Relaxed structures from a DFT study of the reaction Si-O + HCl → Si-Cl + H-O of one molecule with one Si-O bond in organosilicate glass (SiCOH) with two methyl groups to three Si (modelled as Si27C18O45H54)

They can include metastable forms, forms that only their symmetry keeps from distorting, and reference structures, such as a clean host or a free molecule. Many lattices were held, and may come from another functional. Learned potentials proposed many of the starting structures, and made any amorphous part.

A cell of the film with the gas or its products, at a minimum along the reaction's path (18 C, 1 Cl, 55 H, 45 O and 27 Si atoms), relaxed in r2SCAN+rVV10:
146
Lattice="12.1381 -0.1756 0.0355 -0.1779 12.2876 0.3125 0.0369 0.3095 12.2571" pbc="T T T"
O 12.123 0.645 0.101
O 0.805 7.246 0.234
H 10.557 5.103 0.532
O 2.071 11.829 0.513
H 7.933 6.034 0.591
H 4.128 9.547 0.628
C 4.562 10.551 0.556
H 9.265 2.966 0.754
O 5.029 6.919 0.939
O 4.253 1.002 1.008
C 9.903 2.107 0.975
O 7.228 4.5 1.033
Si 10.707 9.403 0.951
H 5.559 10.521 1.003
H 8.268 9.505 1.144
Si 5.635 1.778 1.242
O 11.952 10.435 1.22
H 8.981 11.13 1.16
H 9.266 1.297 1.341
Si 3.45 11.784 1.347
C 11.059 5.212 1.497
C 9.108 10.099 1.511
H 11.72 4.352 1.629
Si 12.028 6.766 1.586
O 6.761 0.759 1.823
H 10.573 2.393 1.791
O 11.043 8.043 1.768
O 5.481 3.013 2.292
H 10.295 5.189 2.281
Si 6.572 4.211 2.537
Si 5.036 6.87 2.547
H 9.049 10.11 2.601
O 0.912 6.809 2.807
O 3.144 11.471 2.914
O 5.793 5.532 3.045
O 5.87 8.15 3.074
O 3.542 6.865 3.151
O 2.125 9.092 3.296
O 6.467 10.703 3.281
H 8.497 2.929 3.386
O 8.672 0.042 3.476
H 11.421 11.828 3.536
Si 6.91 12.246 3.502
Si 2.125 7.498 3.602
C 7.868 3.75 3.746
H 8.512 4.605 3.977
Si 2.925 10.307 4.005
H 0.46 1.431 4.07
Si 5.869 9.418 4.064
H 10.924 10.24 4.105
H 2.163 1.893 4.204
O 6.282 0.6 4.438
H 0.902 3.112 4.43
C 11.06 11.283 4.414
H 11.023 5.99 4.546
O 4.357 9.742 4.529
C 1.161 2.063 4.617
H 7.4 3.422 4.68
H 11 7.726 4.89
Si 9.472 11.944 5.048
O 1.888 7.253 5.179
H 11.847 11.29 5.173
C 11.14 6.736 5.337
O 2.139 10.849 5.299
O 6.763 9.124 5.374
O 9.783 1.008 5.621
O 4.192 0.129 5.933
O 8.75 10.785 5.936
Si 5.789 0.347 5.977
H 10.23 4.039 6.021
H 10.343 6.581 6.073
Si 0.647 6.769 6.122
Si 1.165 1.76 6.435
O 0.93 5.215 6.518
Si 7.408 10.095 6.529
H 5.728 2.702 6.627
Si 2.702 11.551 6.672
H 8.67 3.723 6.805
O 1.742 0.301 6.852
C 9.749 3.566 6.883
O 6.33 11.279 6.859
C 6.175 1.792 7.042
Si 10.225 1.794 6.978
O 11.829 1.675 7.144
O 2.103 2.906 7.123
H 3.987 5.356 7.088
H 7.251 1.94 7.159
O 0.683 7.712 7.446
Si 1.799 4.413 7.643
H 8.229 8.114 7.627
H 3.774 9.551 7.579
H 10.106 4.076 7.784
H 5.747 1.64 8.04
C 3.383 5.283 8
C 7.791 9.053 7.983
C 3.111 10.328 7.975
O 9.487 1.105 8.251
H 3.185 6.299 8.357
H 2.209 9.852 8.364
H 6.882 8.806 8.537
H 9.93 7.068 8.732
H 8.501 9.528 8.664
H 3.976 4.761 8.759
H 3.62 10.823 8.81
O 0.819 4.326 8.938
Si 0.153 7.864 8.969
H 10.93 5.65 9.121
C 10.77 6.709 9.337
O 12.02 9.272 9.268
H 6.986 11.542 9.282
H 5.178 7.429 9.44
Si 9.417 0.123 9.537
O 10.213 11.127 9.568
H 7.542 3.668 9.651
O 1.388 7.393 9.929
H 8.046 5.315 10.082
C 7.503 11.898 10.177
H 7.122 0.464 10.267
H 2.28 1.887 10.264
Si 11.364 10.284 10.33
H 10.473 6.804 10.387
C 5.203 7.895 10.431
H 4.511 8.744 10.417
Si 0.811 3.855 10.491
C 7.906 4.302 10.47
H 3.191 3.362 10.639
H 6.211 8.271 10.618
O 11.512 2.988 10.843
H 8.886 3.918 10.769
O 9.959 0.872 10.871
C 2.273 2.805 10.863
H 7.478 11.102 10.931
O 0.356 11.461 10.91
O 0.836 5.214 11.383
Si 1.553 6.656 11.356
O 5.403 5.224 11.474
O 10.713 9.463 11.581
O 3.109 6.438 11.66
Si 4.701 6.68 11.711
H 4.707 11.095 11.748
Si 10.901 1.816 11.789
Si 6.671 4.271 11.825
H 2.315 2.521 11.916
O 6.183 2.731 12.094
Cl 8.41 7.382 12.181
Si 0.553 11.983 12.443

A cell of the film with the gas or its products, at a minimum along the reaction's path (18 C, 1 Cl, 55 H, 45 O and 27 Si atoms), relaxed in r2SCAN+rVV10:
146
Lattice="12.1381 -0.1756 0.0355 -0.1779 12.2876 0.3125 0.0369 0.3095 12.2571" pbc="T T T"
O 0.064 0.989 0.056
O 1.229 7.264 0.206
H 10.852 5.196 0.342
C 4.618 10.739 0.342
H 4.124 9.759 0.366
O 2.148 12.039 0.526
H 9.13 2.853 0.729
H 5.617 10.631 0.771
O 4.416 1.154 0.988
C 9.957 2.192 0.995
Si 10.906 9.444 1.016
H 8.091 4.822 1.078
Si 5.854 1.86 1.208
O -0.102 10.782 1.23
C 11.375 5.251 1.301
H 8.518 9.143 1.323
Si 3.58 11.943 1.262
H 9.526 1.267 1.393
H 12.022 4.372 1.371
O 4.562 6.462 1.396
H 8.937 10.863 1.362
Si 0.237 6.95 1.46
O 6.9 0.736 1.75
O 7.444 5.176 1.701
O 11.408 8.063 1.689
C 9.257 9.867 1.685
H 10.542 2.656 1.793
H 10.628 5.195 2.102
O 5.773 3.099 2.236
O 1.139 6.764 2.796
H 9.229 9.846 2.775
O 3.337 11.488 2.801
Si 6.7 4.298 2.863
Si 4.933 6.681 2.949
O 5.835 8.032 3.088
O 6.549 10.589 3.072
O 2.291 9.094 3.244
Si 6.964 12.132 3.39
O 5.711 5.397 3.546
H 8.577 2.901 3.589
H 11.51 11.808 3.7
O 3.579 6.849 3.811
Si 2.131 7.565 3.777
O 8.524 12.214 3.791
Si 3.061 10.357 3.909
H 0.144 1.656 4.035
H 1.844 2.15 4.032
Si 5.945 9.375 3.974
C 7.893 3.61 4.068
O 6.235 0.402 4.292
H 11.006 10.238 4.311
H 0.586 3.331 4.422
H 10.831 6.173 4.396
C 0.882 2.282 4.541
H 8.492 4.418 4.5
O 4.48 9.823 4.505
C 11.101 11.297 4.576
H 7.394 3.078 4.88
H 10.652 7.847 4.937
O 2.197 10.949 5.13
Si 9.472 11.953 5.103
O 6.906 9.13 5.25
C 10.844 6.824 5.276
O 1.527 7.564 5.267
H 11.837 11.356 5.381
O 9.73 1.087 5.58
O 4.187 0.186 5.917
Si 5.792 0.251 5.856
H 10.018 6.526 5.93
H 10.19 4.142 6.133
Si 0.317 6.894 6.125
O 8.761 10.842 6.061
Si 1.045 1.897 6.338
O 0.694 5.332 6.418
Si 7.409 10.06 6.503
Si 2.648 11.648 6.541
O 1.697 0.443 6.632
H 5.767 2.586 6.593
H 7.386 1.867 6.814
O 6.25 11.17 6.795
C 6.314 1.677 6.859
H 8.645 3.821 6.95
H 3.868 5.399 6.867
Si 10.157 1.84 6.964
O 1.961 3.067 7.019
C 9.72 3.625 6.974
O 11.758 1.698 7.156
Si 1.648 4.585 7.516
O 0.266 7.72 7.514
H 3.795 9.807 7.642
C 3.225 5.51 7.747
H 8.336 8.137 7.659
C 2.885 10.382 7.845
H 6.07 1.43 7.895
H 10.13 4.058 7.895
H 3.027 6.577 7.895
H 2.04 9.69 7.853
C 7.709 8.985 7.956
O 9.391 1.102 8.191
H 6.763 8.588 8.337
H 3.775 5.155 8.624
H 6.047 4.557 8.75
H 8.218 9.518 8.765
H 2.965 10.828 8.841
O 0.77 4.512 8.892
H 6.924 3.047 8.991
Si 0.071 7.963 9.097
H 5.164 3.084 9.196
H 9.836 7.181 9.275
O 12.024 9.397 9.315
C 6.086 3.647 9.356
Si 9.483 0.307 9.596
H 7.071 11.601 9.623
H 10.872 5.794 9.65
O 10.253 11.285 9.689
C 10.753 6.873 9.787
O 1.452 7.518 9.84
H 1.969 1.759 9.934
H 3.199 3.027 9.917
C 2.307 2.669 10.442
Si 1.034 3.993 10.415
Si 11.421 10.424 10.391
C 7.617 12.089 10.438
H 7.216 0.672 10.454
H 6.583 7.672 10.537
O 10.155 1.259 10.721
H 10.606 7.077 10.852
O 0.437 11.587 10.949
Cl 8.312 4.873 11.044
O 11.74 3.354 11.076
Si 6.394 4.062 11.105
Si 1.972 6.836 11.207
O 1.573 5.27 11.272
O 3.575 7.015 11.265
H 7.664 11.389 11.28
H 2.6 2.413 11.463
H 4.754 11.342 11.549
C 6.294 7.823 11.582
O 10.815 9.581 11.647
O 5.353 5.133 11.704
H 5.996 8.867 11.705
Si 11.038 2.076 11.804
O 6.446 2.737 12.041
Si 4.945 6.676 12.07
H 7.177 7.638 12.203
Si 0.631 12.151 12.469

A cell of the film after the reaction (18 C, 1 Cl, 55 H, 45 O and 27 Si atoms), relaxed in r2SCAN+rVV10:
146
Lattice="12.1381 -0.1756 0.0355 -0.1779 12.2876 0.3125 0.0369 0.3095 12.2571" pbc="T T T"
O 0.014 0.973 0.046
O 1.195 7.253 0.211
H 4.071 9.81 0.29
C 4.584 10.779 0.327
H 10.838 5.168 0.381
O 2.105 12.055 0.584
H 9.113 2.875 0.733
H 5.572 10.631 0.771
O 4.381 1.177 1.008
C 9.921 2.187 0.986
Si 10.871 9.433 1.018
H 8.064 4.846 1.079
Si 5.827 1.871 1.212
O -0.143 10.774 1.242
C 11.366 5.235 1.336
H 8.484 9.116 1.299
Si 3.554 11.961 1.286
H 9.468 1.264 1.362
H 12.022 4.362 1.409
O 4.547 6.463 1.411
H 8.89 10.838 1.356
Si 0.214 6.946 1.474
O 6.867 0.738 1.745
O 7.424 5.196 1.711
O 11.375 8.053 1.693
C 9.213 9.842 1.675
H 10.516 2.618 1.795
H 10.624 5.177 2.141
O 5.762 3.11 2.24
O 1.127 6.784 2.806
H 9.173 9.812 2.765
O 3.349 11.492 2.826
Si 6.686 4.31 2.87
Si 4.919 6.687 2.964
O 5.824 8.035 3.097
O 6.534 10.594 3.079
O 2.28 9.111 3.272
Si 6.955 12.138 3.383
H 8.562 2.905 3.579
O 5.694 5.401 3.562
H 11.483 11.834 3.576
O 3.565 6.861 3.824
Si 2.118 7.578 3.792
O 8.524 12.223 3.752
Si 3.064 10.366 3.936
H 0.36 1.571 3.999
Si 5.942 9.377 3.984
H 2.005 2.212 4.115
C 7.887 3.618 4.065
H 11.037 10.261 4.219
O 6.253 0.412 4.303
H 0.629 3.276 4.418
H 10.812 6.175 4.403
H 8.495 4.423 4.488
O 4.481 9.821 4.528
C 11.121 11.323 4.472
C 1.002 2.254 4.556
H 7.394 3.089 4.883
H 10.633 7.844 4.96
Si 9.497 11.955 5.042
O 2.208 10.966 5.16
H 11.887 11.402 5.247
C 10.828 6.817 5.289
O 1.51 7.568 5.282
O 6.916 9.127 5.25
O 9.756 1.078 5.537
Si 5.833 0.252 5.872
H 10.006 6.513 5.944
O 4.232 0.155 5.953
O 8.815 10.821 5.993
H 10.236 4.123 6.103
Si 0.303 6.887 6.135
Si 1.093 1.884 6.36
O 0.692 5.327 6.426
Si 7.466 10.061 6.482
H 5.776 2.588 6.601
Si 2.683 11.636 6.579
O 1.755 0.444 6.698
H 7.405 1.893 6.825
O 6.327 11.183 6.801
C 6.337 1.688 6.87
Si 10.181 1.82 6.927
C 9.754 3.608 6.938
H 8.681 3.808 6.902
H 3.868 5.401 6.912
O 11.78 1.67 7.127
O 1.97 3.073 7.055
Si 1.64 4.591 7.536
O 0.242 7.708 7.526
H 8.461 8.167 7.615
H 3.779 9.726 7.608
C 3.21 5.525 7.779
H 6.096 1.441 7.907
H 10.157 4.037 7.864
H 3.01 6.593 7.909
C 7.812 8.992 7.928
H 2.032 9.701 7.903
C 2.912 10.347 7.86
O 9.407 1.08 8.147
H 6.886 8.564 8.323
H 3.746 5.184 8.67
H 8.32 9.537 8.73
H 6.047 4.59 8.758
O 0.75 4.516 8.905
H 3.065 10.776 8.855
H 6.907 3.07 8.992
Si 0.053 7.95 9.109
H 5.146 3.122 9.182
H 9.812 7.191 9.314
O 12.019 9.385 9.328
C 6.072 3.673 9.356
Si 9.485 0.311 9.567
H 7.084 11.577 9.586
H 10.842 5.789 9.653
O 10.269 11.295 9.692
C 10.735 6.867 9.806
O 1.434 7.499 9.848
H 1.917 1.739 9.943
H 3.164 2.987 9.897
H 7.204 0.67 10.39
C 2.276 2.647 10.44
Si 1.018 3.988 10.425
Si 11.42 10.416 10.4
C 7.616 12.086 10.398
H 6.542 7.698 10.541
O 10.128 1.29 10.686
H 10.606 7.057 10.876
O 0.444 11.563 10.971
O 11.724 3.363 11.093
Si 6.371 4.072 11.11
Cl 8.291 4.879 11.064
Si 1.953 6.827 11.22
O 1.575 5.256 11.285
O 3.552 7.025 11.286
H 7.661 11.404 11.254
H 2.579 2.396 11.459
C 6.272 7.834 11.594
O 10.789 9.578 11.648
H 4.748 11.436 11.553
O 5.332 5.143 11.713
H 5.981 8.878 11.738
Si 11.005 2.08 11.794
O 6.412 2.741 12.04
Si 4.926 6.685 12.085
H 7.163 7.634 12.196
Si 0.601 12.143 12.488

A cell of the film after the gas was taken out (18 C, 54 H, 45 O and 27 Si atoms), relaxed in r2SCAN+rVV10:
144
Lattice="12.1381 -0.1756 0.0355 -0.1779 12.2876 0.3125 0.0369 0.3095 12.2571" pbc="T T T"
H 10.796 5.097 0.297
C 4.445 10.541 0.535
H 3.999 9.541 0.605
O 1.934 11.763 0.631
H 9.271 3.069 0.652
C 9.848 2.159 0.834
O 4.132 0.987 1.038
H 9.144 1.34 1.019
Si 10.653 9.278 0.985
H 5.451 10.498 0.96
O 7.115 4.494 1.093
O 4.659 6.776 1.205
O 11.72 10.49 1.247
Si 5.527 1.752 1.269
H 11.973 4.27 1.315
C 11.314 5.14 1.259
H 8.273 8.868 1.338
H 8.62 10.604 1.335
Si 0.123 6.87 1.434
Si 3.357 11.755 1.387
O 11.225 7.929 1.672
C 8.99 9.629 1.665
O 6.652 0.693 1.784
H 10.421 2.312 1.754
H 10.558 5.055 2.047
O 5.423 2.946 2.37
Si 6.53 4.145 2.595
O 1.052 6.714 2.757
Si 4.95 6.762 2.786
H 8.987 9.63 2.758
O 3.143 11.422 2.962
O 5.764 5.436 3.205
O 5.844 8.062 3.165
O 6.424 10.627 3.224
O 8.649 -0.032 3.321
H 8.46 2.807 3.33
O 2.163 9.027 3.342
Si 6.869 12.172 3.44
H 11.476 11.812 3.512
O 3.561 6.787 3.605
C 7.878 3.644 3.728
Si 2.093 7.452 3.735
H 0.584 1.378 3.95
H 8.56 4.483 3.907
Si 5.865 9.378 4.095
H 10.935 10.241 4.08
Si 2.933 10.261 4.056
H 2.219 2.021 4.151
H 0.827 3.102 4.293
H 10.888 5.917 4.349
O 6.307 0.497 4.429
C 11.058 11.288 4.375
C 1.187 2.09 4.515
O 4.369 9.723 4.598
H 7.47 3.332 4.694
H 10.782 7.646 4.7
Si 9.452 11.979 4.92
C 10.896 6.656 5.156
H 11.795 11.305 5.185
O 1.595 7.315 5.258
O 2.12 10.805 5.333
O 9.762 1.113 5.387
O 6.807 9.157 5.386
H 10.025 6.476 5.793
O 8.736 10.89 5.893
Si 5.789 0.311 5.971
H 10.123 4.103 5.999
Si 0.32 6.74 6.093
O 4.016 12.363 6.242
Si 1.138 1.812 6.336
H 5.707 2.697 6.508
O 0.666 5.198 6.487
Si 7.446 10.145 6.531
Si 2.669 11.563 6.682
O 1.735 0.372 6.788
Si 10.176 1.803 6.804
H 8.604 3.728 6.834
H 3.799 5.468 6.771
C 9.686 3.573 6.85
O 6.333 11.275 6.921
O 11.778 1.692 6.994
C 6.139 1.806 6.977
O 2.023 2.985 7.044
H 7.21 1.958 7.127
O 0.195 7.648 7.428
Si 1.691 4.492 7.548
H 8.715 8.415 7.623
C 3.259 5.445 7.724
H 3.691 9.609 7.733
H 10.089 4.027 7.763
O 9.428 0.979 7.989
H 5.675 1.695 7.964
H 3.06 6.478 8.028
C 7.938 9.111 7.956
C 2.977 10.378 8.046
H 7.089 8.526 8.319
H 2.049 9.887 8.349
H 3.914 4.992 8.478
H 8.347 9.696 8.784
O 0.862 4.406 8.947
H 3.385 10.889 8.925
H 9.717 6.85 9.001
Si 12.039 7.666 9.039
O 11.766 9.26 9.254
Si 9.44 0.332 9.472
H 7.218 4.142 9.589
H 10.83 5.595 9.58
C 10.603 6.666 9.617
H 6.975 11.735 9.584
O 10.106 11.225 9.725
O 1.257 7.441 9.808
H 2.1 1.73 10.006
H 6.261 7.669 10.071
H 7.185 0.945 10.222
H 3.347 2.98 10.171
C 7.538 12.293 10.339
H 8.146 5.391 10.428
Si 11.228 10.273 10.379
O 10.175 1.354 10.492
Si 1.12 3.932 10.48
C 7.725 4.386 10.53
C 2.397 2.616 10.579
H 10.345 6.934 10.647
H 8.552 3.681 10.652
O 0.297 11.356 10.96
O 11.817 3.303 11.121
C 6.172 7.878 11.142
Si 1.854 6.839 11.178
O 3.437 7.144 11.175
O 1.6 5.25 11.309
H 5.949 8.942 11.262
H 7.531 11.713 11.27
H 2.58 2.314 11.613
O 5.221 5.239 11.61
H 7.147 7.683 11.602
O 10.587 9.414 11.611
Si 11.009 2.024 11.709
H 4.559 11.103 11.729
Si 6.522 4.298 11.914
Si 4.861 6.814 11.868
O 6.039 2.744 12.127
O 12.11 0.968 12.267
O 1.128 7.558 12.434
Si 0.435 11.96 12.469

A cell of the film with the gas or its products, at a minimum along the reaction's path (18 C, 1 Cl, 55 H, 45 O and 27 Si atoms), relaxed in r2SCAN+rVV10:
146
Lattice="12.1381 -0.1756 0.0355 -0.1779 12.2876 0.3125 0.0369 0.3095 12.2571" pbc="T T T"
O 12.104 0.692 0.163
H 10.851 5.162 0.294
C 4.414 10.528 0.433
Si 0.37 11.658 0.394
H 3.975 9.524 0.493
H 9.342 3.181 0.583
C 9.885 2.262 0.809
H 5.443 10.474 0.801
O 1.896 11.711 0.851
H 9.154 1.462 0.977
O 4.148 0.939 1.071
O 7.175 4.407 1.095
Si 10.72 9.195 1.141
H 12.043 4.25 1.22
C 11.415 5.144 1.232
Si 5.561 1.673 1.28
O 4.647 6.6 1.277
Si 0.293 6.824 1.428
O 11.626 10.53 1.405
Si 3.399 11.695 1.424
H 8.513 10.199 1.475
H 8.457 8.441 1.651
O 6.663 0.578 1.767
H 10.417 2.421 1.752
O 11.479 7.921 1.785
C 9.051 9.334 1.873
H 10.697 5.046 2.054
O 5.508 2.854 2.397
Si 6.631 4.039 2.607
O 1.26 6.579 2.711
Si 5.032 6.623 2.839
H 9.089 9.44 2.961
O 3.37 11.297 2.998
O 5.931 7.936 3.154
O 6.488 10.49 3.169
H 8.527 2.645 3.329
O 5.887 5.324 3.251
O 2.34 8.905 3.323
H 0.083 2.473 3.378
Si 6.873 12.045 3.414
H 1.48 3.546 3.548
O 8.469 12.189 3.632
C 8.008 3.532 3.702
O 3.687 6.65 3.731
Si 2.224 7.34 3.748
H 8.738 4.344 3.787
H 11.649 12.166 3.811
H 11.121 10.495 3.966
C 0.597 3.154 4.065
Si 5.975 9.251 4.081
Si 3.086 10.134 4.072
H 12.07 3.822 4.31
O 6.255 0.298 4.407
H 10.904 6.163 4.375
C 11.132 11.464 4.471
H 7.643 3.304 4.707
O 4.503 9.592 4.657
H 10.8 7.869 4.818
Si 9.446 12.004 4.933
O 1.958 0.974 5.238
C 10.918 6.858 5.221
O 1.645 7.257 5.242
O 6.973 9.048 5.336
O 2.21 10.69 5.299
O 9.614 1.145 5.4
H 11.732 11.351 5.379
Si 1.087 2.285 5.615
H 10.048 6.643 5.851
O 8.794 10.87 5.906
Si 5.8 0.156 5.969
H 10.085 4.142 6.099
Si 0.345 6.902 6.147
Si 2.435 11.971 6.291
H 5.829 2.549 6.414
O 4.038 12.205 6.41
O 11.929 1.657 6.535
Si 7.548 10.036 6.51
O 2.016 3.221 6.573
Si 10.323 1.781 6.726
O 0.551 5.391 6.708
H 3.755 5.662 6.701
C 6.257 1.667 6.905
O 6.354 11.101 6.908
H 7.341 1.788 6.968
C 9.811 3.531 6.964
H 8.732 3.628 7.124
O 0.323 7.927 7.404
Si 1.724 4.544 7.47
C 3.292 5.483 7.677
H 8.982 8.485 7.669
H 10.327 3.945 7.837
H 0.589 11.475 7.8
H 5.853 1.62 7.921
C 8.068 9.024 7.942
H 5.058 10.078 7.909
C 1.654 11.697 7.924
O 9.855 0.878 7.987
H 1.909 0.312 8.228
H 3.134 6.454 8.156
H 7.296 8.294 8.198
H 4.002 4.916 8.291
H 2.109 10.866 8.467
Cl 4.402 9.262 8.677
H 8.292 9.629 8.824
O 1.058 4.104 8.886
H 9.928 6.756 8.904
Si 0.052 7.922 9.001
H 11.121 5.563 9.448
O 11.832 9.282 9.414
H 7.088 11.885 9.431
Si 9.59 0.34 9.486
C 10.818 6.612 9.526
H 7.25 4.129 9.584
O 1.428 7.488 9.757
C 7.794 0.204 9.861
H 7.318 1.189 9.9
O 10.086 11.152 9.923
H 2.275 1.611 10.29
H 6.551 7.664 10.326
H 3.516 2.879 10.362
O 10.297 1.346 10.537
Si 1.276 3.847 10.472
C 7.775 4.299 10.531
H 8.245 5.286 10.475
H 8.566 3.548 10.613
H 10.527 6.812 10.564
Si 11.25 10.238 10.558
C 2.548 2.56 10.765
O 11.962 3.279 11.134
Si 1.992 6.835 11.122
O 0.285 11.361 11.142
O 1.727 5.246 11.169
O 3.576 7.132 11.176
H 7.475 12.024 11.155
C 6.35 7.803 11.392
O 5.286 5.17 11.611
H 6.141 8.864 11.553
H 4.467 11.124 11.633
Si 11.097 2.054 11.754
H 2.686 2.372 11.833
O 10.645 9.331 11.769
Si 6.574 4.215 11.919
Si 4.953 6.74 11.936
H 7.26 7.545 11.948
O 6.072 2.668 12.138
O 1.242 7.512 12.388

A cell of the film with the gas or its products, at a minimum along the reaction's path (18 C, 1 Cl, 55 H, 45 O and 27 Si atoms), relaxed in r2SCAN+rVV10:
146
Lattice="12.1381 -0.1756 0.0355 -0.1779 12.2876 0.3125 0.0369 0.3095 12.2571" pbc="T T T"
O 0.004 0.834 0.07
O 1.166 7.273 0.195
Si 0.436 11.638 0.323
H 10.881 5.119 0.354
H 4.062 9.562 0.53
C 4.508 10.564 0.489
H 9.321 3.074 0.633
O 1.976 11.725 0.732
C 9.893 2.167 0.844
H 5.52 10.508 0.898
H 9.185 1.349 1.019
O 7.171 4.496 1.019
O 4.176 0.985 1.074
Si 10.73 9.245 1.132
Si 5.588 1.74 1.24
O 4.638 6.683 1.228
H 12.075 4.269 1.332
C 11.423 5.145 1.303
H 8.642 10.481 1.446
O 11.743 10.508 1.379
Si 3.436 11.735 1.414
Si 0.249 6.863 1.484
H 8.379 8.737 1.562
O 6.713 0.657 1.717
H 10.441 2.332 1.778
O 11.372 7.924 1.809
C 9.065 9.548 1.829
H 10.686 5.054 2.109
O 5.539 2.939 2.342
Si 6.647 4.141 2.541
O 1.213 6.667 2.776
Si 5.018 6.72 2.79
H 9.081 9.621 2.919
O 3.309 11.355 2.988
O 5.882 8.062 3.085
H 8.58 2.783 3.216
O 5.902 5.43 3.185
O 6.473 10.614 3.227
O 2.298 8.979 3.409
Si 6.81 12.187 3.439
O 8.564 0.038 3.475
C 8.045 3.647 3.619
H 8.758 4.475 3.712
O 3.68 6.728 3.699
Si 2.211 7.405 3.798
H 11.291 11.461 3.922
H 0.103 1.467 4.059
H 1.719 2.186 4.051
Si 5.951 9.338 4.069
Si 3.07 10.223 4.108
O 6.067 0.512 4.287
H 0.309 3.193 4.412
H 11.06 5.845 4.354
C 0.746 2.198 4.556
H 4.073 2.886 4.574
H 7.709 3.385 4.626
H 10.848 7.579 4.587
H 10.553 10.034 4.633
O 4.493 9.671 4.676
C 10.769 11.093 4.812
C 10.975 6.628 5.114
Si 9.225 12.032 5.158
H 5.541 3.56 5.289
O 1.664 7.269 5.307
O 6.977 9.011 5.28
O 2.235 10.812 5.344
C 4.75 2.818 5.429
O 9.677 1.174 5.547
Si 5.418 1.126 5.66
H 10.072 6.432 5.7
H 11.464 11.143 5.658
O 4.235 0.106 6.098
Si 0.348 6.774 6.133
O 8.245 11.169 6.154
H 4.19 3.088 6.326
H 9.927 4.127 6.322
Si 0.952 1.85 6.357
O 1.646 0.42 6.638
O 0.611 5.239 6.597
Si 7.65 9.724 6.577
H 3.732 5.5 6.713
Si 2.655 11.635 6.703
O 6.565 1.254 6.811
H 9.811 8.57 6.76
H 7.135 0.51 7.042
Si 10.06 1.79 7.009
O 1.908 2.99 7.021
C 9.501 3.533 7.136
H 8.409 3.595 7.09
O 11.67 1.682 7.186
O 0.202 7.726 7.443
C 8.896 8.638 7.356
H 8.486 7.631 7.484
Si 1.671 4.49 7.587
C 3.267 5.403 7.699
H 3.317 9.595 7.901
Cl 6.165 10.095 7.945
O 9.337 0.851 8.127
H 9.84 3.968 8.082
H 3.106 6.412 8.097
C 2.76 10.505 8.142
H 9.165 9.038 8.338
H 3.975 4.891 8.362
H 1.752 10.219 8.455
O 0.923 4.389 9.023
H 9.823 6.686 9.018
Si -0.055 7.841 9.041
H 3.249 10.992 8.992
O 11.754 9.238 9.365
H 7.237 4.035 9.538
Si 9.463 0.302 9.647
H 11.002 5.54 9.674
C 10.702 6.592 9.66
O 1.323 7.451 9.815
O 10.077 11.163 9.909
H 2.184 1.734 10.088
H 3.446 2.974 10.217
H 6.404 7.779 10.195
H 7.068 11.566 10.204
H 7.206 1.001 10.309
H 8.137 5.35 10.312
O 10.337 1.372 10.498
C 7.74 4.341 10.462
Si 11.239 10.229 10.522
C 2.5 2.624 10.646
H 8.584 3.662 10.617
Si 1.224 3.94 10.554
H 10.406 6.886 10.674
C 7.619 12.37 10.701
O 0.311 11.324 11.079
O 11.938 3.316 11.232
Si 1.935 6.872 11.191
O 3.515 7.201 11.166
O 1.713 5.278 11.345
C 6.279 7.887 11.278
H 6.092 8.944 11.488
O 5.258 5.244 11.559
H 2.699 2.329 11.679
H 4.607 11.165 11.692
Si 11.105 2.031 11.764
H 7.227 7.612 11.758
O 10.649 9.351 11.764
H 7.694 12.122 11.766
Si 6.55 4.288 11.856
Si 4.914 6.812 11.884
O 6.055 2.74 12.09
